Relaxed structures from a DFT study of the etch step (*Ge)2(*GeH)Si(OH) + HCl(g) → (*Ge)2(*GeH)SiCl + H2O(g) (HCl replacing OH) on Si0.5Ge0.5(100), with OH on each dimer's Si and H on its Ge, on alternate sides of the row

They can include metastable forms, forms that only their symmetry keeps from distorting, and reference structures, such as a clean host or a free molecule. Many lattices were held, and may come from another functional. Learned potentials proposed many of the starting structures, and made any amorphous part.

A slab (1 Cl, 28 Ge, 25 H, 4 O and 28 Si atoms), relaxed in r2SCAN+rVV10 with the first 32 atoms held:
86
Lattice="11.0667 0 0 0 11.0667 0 0 0 27.5" pbc="T T F"
H 3.598 0.842 6.015
H 9.121 0.841 6.005
H 4.704 1.916 6.021
H 10.257 1.954 6.036
H 0.807 3.582 6.037
H 6.372 3.599 6.017
H 1.93 4.685 6.029
H 7.483 4.721 6.046
H 9.133 6.326 6.044
H 3.584 6.371 6
H 4.724 7.489 6.036
H 10.237 7.505 6.044
H 0.831 9.102 6.049
H 6.342 9.119 6.042
H 1.928 10.234 6.017
H 7.467 10.225 6.018
Ge 2.767 0 6.959
Ge 8.3 0 6.959
Si 0 2.767 6.959
Ge 5.533 2.767 6.959
Ge 2.767 5.533 6.959
Si 8.3 5.533 6.959
Si 0 8.3 6.959
Si 5.533 8.3 6.959
Si 1.383 1.383 8.343
Ge 6.917 1.383 8.343
Si 4.15 4.15 8.343
Ge 9.683 4.15 8.343
Si 1.383 6.917 8.343
Si 6.917 6.917 8.343
Ge 4.15 9.683 8.343
Ge 9.683 9.683 8.343
Si 2.721 2.808 9.673
Si 0.052 5.513 9.705
Ge 5.538 5.53 9.726
Ge 2.753 8.28 9.745
Si 8.253 8.304 9.688
Si 5.544 11.053 9.719
Ge 0.001 0.045 9.765
Ge 8.335 2.738 9.792
Ge 4.107 1.388 10.999
Ge 9.662 6.902 10.99
Si 1.364 4.123 11.133
Si 6.935 4.156 11.073
Si 1.399 9.703 11.068
Si 9.719 1.399 11.236
Ge 4.161 6.916 11.222
Ge 6.904 9.673 11.169
Ge 5.529 2.775 12.389
Si 8.283 5.537 12.369
Ge 11.046 8.329 12.376
Si 2.762 11.055 12.38
Ge 8.339 -0.001 12.641
Si 0.042 2.759 12.586
Ge 2.726 5.484 12.612
Si 5.534 8.31 12.634
Si 1.446 1.285 13.848
Si 6.973 6.841 13.83
Si 4.083 9.76 13.843
Ge 9.639 4.225 13.876
Ge 1.298 6.981 13.931
Si 9.779 9.629 13.927
Ge 6.829 1.431 13.956
Ge 4.209 4.08 13.973
Si 5 0.422 15.135
Si 6.039 5.103 15.132
Si 10.502 6.083 15.123
Ge 8.765 7.807 15.11
Ge 2.269 8.868 15.137
Si 0.507 10.595 15.118
Ge 3.259 2.165 15.167
Ge 7.761 3.337 15.174
H 2.83 2.513 16.613
H 8.166 2.998 16.63
H 8.335 8.143 16.557
H 2.683 8.509 16.58
O 5.365 10.906 16.644
O 0.155 0.038 16.651
O 5.564 5.555 16.655
O 10.798 5.781 16.758
H 0.386 5.104 16.968
H 6.12 6.188 17.118
H 5.772 0.449 17.266
H 11.051 10.389 17.282
H 10.9 7.164 17.749
Cl 10.943 8.252 18.501

A slab (1 Cl, 28 Ge, 25 H, 4 O and 28 Si atoms), relaxed in r2SCAN+rVV10 with the first 32 atoms held:
86
Lattice="11.0667 0 0 0 11.0667 0 0 0 27.5" pbc="T T F"
H 3.598 0.842 6.015
H 9.121 0.841 6.005
H 4.704 1.916 6.021
H 10.257 1.954 6.036
H 0.807 3.582 6.037
H 6.372 3.599 6.017
H 1.93 4.685 6.029
H 7.483 4.721 6.046
H 9.133 6.326 6.044
H 3.584 6.371 6
H 4.724 7.489 6.036
H 10.237 7.505 6.044
H 0.831 9.102 6.049
H 6.342 9.119 6.042
H 1.928 10.234 6.017
H 7.467 10.225 6.018
Ge 2.767 0 6.959
Ge 8.3 0 6.959
Si 0 2.767 6.959
Ge 5.533 2.767 6.959
Ge 2.767 5.533 6.959
Si 8.3 5.533 6.959
Si 0 8.3 6.959
Si 5.533 8.3 6.959
Si 1.383 1.383 8.343
Ge 6.917 1.383 8.343
Si 4.15 4.15 8.343
Ge 9.683 4.15 8.343
Si 1.383 6.917 8.343
Si 6.917 6.917 8.343
Ge 4.15 9.683 8.343
Ge 9.683 9.683 8.343
Si 2.721 2.81 9.675
Si 0.053 5.515 9.705
Ge 5.533 5.532 9.726
Ge 2.753 8.279 9.746
Si 8.253 8.304 9.688
Si 5.543 11.053 9.718
Ge 0.003 0.041 9.766
Ge 8.335 2.739 9.789
Ge 4.109 1.387 10.997
Ge 9.665 6.905 10.99
Si 1.369 4.132 11.136
Si 6.931 4.155 11.066
Si 1.397 9.696 11.074
Si 9.722 1.399 11.231
Ge 4.152 6.91 11.228
Ge 6.9 9.67 11.168
Ge 5.523 2.783 12.386
Si 8.279 5.537 12.355
Ge 11.061 8.308 12.391
Si 2.765 11.052 12.377
Si 0.048 2.762 12.575
Ge 2.726 5.482 12.64
Si 5.525 8.306 12.635
Ge 8.337 11.064 12.629
Si 1.456 1.296 13.835
Si 6.972 6.838 13.823
Ge 6.824 1.423 13.936
Ge 9.633 4.218 13.85
Si 9.778 9.629 13.911
Si 4.077 9.756 13.85
Ge 4.203 4.07 13.99
Ge 1.314 6.981 13.977
Si 5 0.42 15.129
Si 6.062 5.082 15.113
Si 10.494 6.061 15.113
Ge 8.773 7.799 15.096
Si 0.494 10.622 15.092
Ge 3.262 2.158 15.175
Ge 7.773 3.318 15.159
Ge 2.252 8.893 15.157
O 2.847 5.559 16.307
O 0.121 0.123 16.609
H 2.834 2.481 16.622
H 8.181 2.989 16.616
H 8.365 8.122 16.558
H 2.649 8.576 16.615
O 5.386 10.911 16.639
O 5.626 5.554 16.663
H 3.701 5.634 16.76
H 2.167 5.476 16.985
Cl 10.795 5.524 17.125
H 6.233 6.161 17.1
H 10.776 10.564 17.213
H 5.752 0.482 17.259

A slab (1 Cl, 28 Ge, 25 H, 4 O and 28 Si atoms), relaxed in r2SCAN+rVV10 with the first 32 atoms held:
86
Lattice="11.0667 0 0 0 11.0667 0 0 0 27.5" pbc="T T F"
H 3.598 0.842 6.015
H 9.121 0.841 6.005
H 4.704 1.916 6.021
H 10.257 1.954 6.036
H 0.807 3.582 6.037
H 6.372 3.599 6.017
H 1.93 4.685 6.029
H 7.483 4.721 6.046
H 9.133 6.326 6.044
H 3.584 6.371 6
H 4.724 7.489 6.036
H 10.237 7.505 6.044
H 0.831 9.102 6.049
H 6.342 9.119 6.042
H 1.928 10.234 6.017
H 7.467 10.225 6.018
Ge 2.767 0 6.959
Ge 8.3 0 6.959
Si 0 2.767 6.959
Ge 5.533 2.767 6.959
Ge 2.767 5.533 6.959
Si 8.3 5.533 6.959
Si 0 8.3 6.959
Si 5.533 8.3 6.959
Si 1.383 1.383 8.343
Ge 6.917 1.383 8.343
Si 4.15 4.15 8.343
Ge 9.683 4.15 8.343
Si 1.383 6.917 8.343
Si 6.917 6.917 8.343
Ge 4.15 9.683 8.343
Ge 9.683 9.683 8.343
Si 2.722 2.809 9.673
Si 0.052 5.514 9.705
Ge 5.534 5.532 9.727
Ge 2.756 8.278 9.745
Si 8.254 8.303 9.689
Si 5.545 11.051 9.719
Ge 0.003 0.041 9.765
Ge 8.334 2.74 9.791
Ge 4.109 1.387 10.995
Ge 9.661 6.9 10.992
Si 1.368 4.129 11.133
Si 6.934 4.161 11.07
Si 1.402 9.698 11.069
Si 9.721 1.398 11.229
Ge 4.161 6.918 11.229
Ge 6.901 9.667 11.17
Ge 5.528 2.78 12.382
Si 8.273 5.544 12.37
Ge 11.056 8.318 12.379
Si 2.768 11.052 12.377
Si 0.043 2.762 12.573
Ge 2.73 5.487 12.624
Si 5.535 8.306 12.649
Ge 8.339 11.062 12.627
Si 1.454 1.294 13.831
Ge 6.832 1.427 13.935
Ge 9.639 4.225 13.854
Si 6.97 6.835 13.854
Si 9.776 9.623 13.91
Si 4.081 9.763 13.854
Ge 4.22 4.085 13.978
Ge 1.303 6.982 13.956
Si 5.009 0.429 15.13
Si 10.496 6.071 15.125
Ge 8.773 7.808 15.113
Si 0.487 10.62 15.091
Ge 3.263 2.168 15.162
Ge 7.778 3.318 15.159
Si 6.055 5.08 15.16
Ge 2.254 8.89 15.151
O 0.097 0.13 16.599
H 2.826 2.511 16.607
H 8.202 2.95 16.602
H 8.378 8.171 16.563
H 2.658 8.539 16.6
O 5.398 10.921 16.636
O 5.605 5.493 16.692
O 10.743 5.709 16.758
H 0.359 5.061 16.966
H 10.714 10.59 17.194
H 5.804 0.473 17.251
H 6.334 5.663 17.309
H 9.406 5.651 17.794
Cl 8.359 5.637 18.603

A slab (1 Cl, 28 Ge, 25 H, 4 O and 28 Si atoms), relaxed in r2SCAN+rVV10 with the first 32 atoms held:
86
Lattice="11.0667 0 0 0 11.0667 0 0 0 27.5" pbc="T T F"
H 3.598 0.842 6.015
H 9.121 0.841 6.005
H 4.704 1.916 6.021
H 10.257 1.954 6.036
H 0.807 3.582 6.037
H 6.372 3.599 6.017
H 1.93 4.685 6.029
H 7.483 4.721 6.046
H 9.133 6.326 6.044
H 3.584 6.371 6
H 4.724 7.489 6.036
H 10.237 7.505 6.044
H 0.831 9.102 6.049
H 6.342 9.119 6.042
H 1.928 10.234 6.017
H 7.467 10.225 6.018
Ge 2.767 0 6.959
Ge 8.3 0 6.959
Si 0 2.767 6.959
Ge 5.533 2.767 6.959
Ge 2.767 5.533 6.959
Si 8.3 5.533 6.959
Si 0 8.3 6.959
Si 5.533 8.3 6.959
Si 1.383 1.383 8.343
Ge 6.917 1.383 8.343
Si 4.15 4.15 8.343
Ge 9.683 4.15 8.343
Si 1.383 6.917 8.343
Si 6.917 6.917 8.343
Ge 4.15 9.683 8.343
Ge 9.683 9.683 8.343
Si 2.721 2.809 9.673
Si 0.052 5.514 9.705
Ge 5.536 5.531 9.726
Ge 2.753 8.28 9.744
Si 8.253 8.304 9.689
Si 5.544 11.053 9.719
Ge 0 0.046 9.765
Ge 8.334 2.739 9.791
Ge 4.109 1.389 10.997
Ge 9.661 6.901 10.992
Si 1.363 4.124 11.133
Si 6.936 4.158 11.073
Si 1.398 9.702 11.067
Si 9.719 1.4 11.236
Ge 4.161 6.917 11.222
Ge 6.905 9.674 11.17
Ge 5.531 2.775 12.388
Si 8.282 5.538 12.372
Ge 11.047 8.327 12.377
Si 2.763 11.055 12.376
Ge 8.34 -0.001 12.641
Si 0.042 2.76 12.586
Ge 2.726 5.484 12.611
Si 5.535 8.31 12.634
Si 1.449 1.286 13.844
Si 6.974 6.843 13.834
Si 4.082 9.761 13.84
Ge 9.638 4.224 13.878
Ge 1.298 6.981 13.933
Si 9.782 9.629 13.927
Ge 6.829 1.43 13.956
Ge 4.21 4.08 13.97
Si 4.998 0.421 15.134
Si 6.037 5.103 15.133
Si 10.503 6.082 15.127
Ge 8.77 7.807 15.112
Ge 2.271 8.869 15.134
Si 0.51 10.598 15.116
Ge 3.26 2.166 15.164
Ge 7.759 3.337 15.175
O 0.158 0.048 16.646
H 2.829 2.512 16.609
H 8.166 2.997 16.63
H 8.346 8.14 16.562
H 2.691 8.511 16.575
O 5.36 10.901 16.642
O 5.559 5.548 16.657
O 10.797 5.785 16.764
H 0.373 5.099 16.978
H 6.104 6.195 17.116
H 5.766 0.443 17.266
H 11.059 10.402 17.281
H 10.935 7.181 17.753
Cl 11.013 8.269 18.5

A slab (1 Cl, 28 Ge, 23 H, 3 O and 28 Si atoms), relaxed in r2SCAN+rVV10 with the first 32 atoms held:
83
Lattice="11.0667 0 0 0 11.0667 0 0 0 27.5" pbc="T T F"
H 3.598 0.842 6.015
H 9.121 0.841 6.006
H 4.704 1.916 6.021
H 10.257 1.954 6.036
H 0.807 3.582 6.037
H 6.372 3.599 6.017
H 1.93 4.685 6.029
H 7.483 4.721 6.046
H 9.133 6.326 6.044
H 3.584 6.371 6
H 4.724 7.488 6.036
H 10.237 7.505 6.044
H 0.831 9.102 6.049
H 6.342 9.119 6.042
H 1.928 10.234 6.017
H 7.467 10.225 6.018
Ge 2.767 0 6.959
Ge 8.3 0 6.959
Si 0 2.767 6.959
Ge 5.533 2.767 6.959
Ge 2.767 5.533 6.959
Si 8.3 5.533 6.959
Si 0 8.3 6.959
Si 5.533 8.3 6.959
Si 1.383 1.383 8.343
Ge 6.917 1.383 8.343
Si 4.15 4.15 8.343
Ge 9.683 4.15 8.343
Si 1.383 6.917 8.343
Si 6.917 6.917 8.343
Ge 4.15 9.683 8.343
Ge 9.683 9.683 8.343
Si 2.722 2.809 9.675
Si 0.051 5.516 9.706
Ge 5.535 5.531 9.726
Ge 2.754 8.278 9.747
Si 8.254 8.303 9.69
Si 5.546 11.051 9.72
Ge 0.001 0.043 9.764
Ge 8.333 2.738 9.792
Ge 4.113 1.388 10.998
Ge 9.663 6.903 10.995
Si 1.366 4.129 11.133
Si 6.933 4.159 11.071
Si 1.4 9.701 11.069
Si 9.72 1.397 11.233
Ge 4.163 6.916 11.228
Ge 6.903 9.669 11.173
Ge 5.532 2.777 12.391
Si 8.278 5.539 12.368
Ge 11.053 8.327 12.384
Si 2.77 11.05 12.375
Si 0.044 2.76 12.576
Ge 2.729 5.486 12.622
Si 5.537 8.305 12.647
Ge 8.34 11.062 12.641
Si 1.451 1.286 13.826
Si 6.979 6.836 13.847
Ge 9.633 4.218 13.858
Ge 1.305 6.989 13.945
Si 9.771 9.617 13.931
Si 4.081 9.758 13.852
Ge 6.833 1.428 13.955
Ge 4.213 4.081 13.979
Si 5.002 0.424 15.134
Si 6.047 5.092 15.144
Si 10.522 6.05 15.12
Ge 8.787 7.784 15.129
Si 0.484 10.61 15.1
Ge 3.258 2.161 15.158
Ge 7.772 3.329 15.179
Ge 2.259 8.888 15.154
H 2.818 2.49 16.607
H 8.191 2.983 16.629
H 8.376 8.119 16.582
H 2.666 8.532 16.601
O 5.366 10.92 16.649
O 11.048 11.062 16.614
O 5.574 5.536 16.669
H 0.588 0.531 17.134
Cl 10.979 5.487 17.071
H 5.852 0.446 17.231
H 6.161 6.121 17.158

A slab (1 Cl, 28 Ge, 23 H, 3 O and 28 Si atoms), relaxed in r2SCAN+rVV10 with the first 32 atoms held:
83
Lattice="11.0667 0 0 0 11.0667 0 0 0 27.5" pbc="T T F"
H 3.598 0.842 6.015
H 9.121 0.841 6.005
H 4.704 1.916 6.021
H 10.257 1.954 6.036
H 0.807 3.582 6.037
H 6.372 3.599 6.017
H 1.93 4.685 6.029
H 7.483 4.721 6.046
H 9.133 6.326 6.044
H 3.584 6.371 6
H 4.724 7.489 6.036
H 10.237 7.505 6.044
H 0.831 9.102 6.049
H 6.342 9.119 6.042
H 1.928 10.234 6.017
H 7.467 10.225 6.018
Ge 2.767 0 6.959
Ge 8.3 0 6.959
Si 0 2.767 6.959
Ge 5.533 2.767 6.959
Ge 2.767 5.533 6.959
Si 8.3 5.533 6.959
Si 0 8.3 6.959
Si 5.533 8.3 6.959
Si 1.383 1.383 8.343
Ge 6.917 1.383 8.343
Si 4.15 4.15 8.343
Ge 9.683 4.15 8.343
Si 1.383 6.917 8.343
Si 6.917 6.917 8.343
Ge 4.15 9.683 8.343
Ge 9.683 9.683 8.343
Si 2.723 2.808 9.673
Si 0.052 5.514 9.705
Ge 5.537 5.53 9.725
Ge 2.756 8.276 9.746
Si 8.255 8.303 9.688
Si 5.546 11.051 9.719
Ge 0.002 0.042 9.764
Ge 8.335 2.738 9.79
Ge 4.113 1.389 10.996
Ge 9.663 6.902 10.991
Si 1.366 4.125 11.132
Si 6.935 4.157 11.07
Si 1.402 9.701 11.067
Si 9.718 1.395 11.232
Ge 4.164 6.915 11.226
Ge 6.905 9.669 11.171
Ge 5.534 2.776 12.389
Si 8.281 5.538 12.365
Ge 11.054 8.325 12.378
Si 2.769 11.053 12.375
Si 0.044 2.756 12.576
Ge 2.732 5.481 12.617
Si 5.538 8.307 12.642
Ge 8.339 11.062 12.64
Si 1.455 1.291 13.833
Si 6.979 6.836 13.84
Si 4.085 9.762 13.849
Ge 9.634 4.215 13.856
Ge 1.309 6.984 13.934
Si 9.78 9.621 13.926
Ge 6.83 1.426 13.956
Ge 4.214 4.077 13.975
Si 4.992 0.432 15.138
Si 6.047 5.093 15.139
Si 10.526 6.049 15.112
Ge 8.792 7.782 15.114
Ge 2.265 8.877 15.142
Si 0.507 10.61 15.098
Ge 3.253 2.171 15.169
Ge 7.771 3.328 15.174
O 0.155 0.112 16.616
H 2.82 2.515 16.609
H 8.192 2.984 16.623
H 8.384 8.119 16.572
H 2.667 8.52 16.59
O 5.577 5.541 16.663
O 5.35 10.928 16.655
Cl 10.981 5.509 17.07
H 6.16 6.14 17.139
H 10.862 10.55 17.248
H 5.663 0.505 17.297
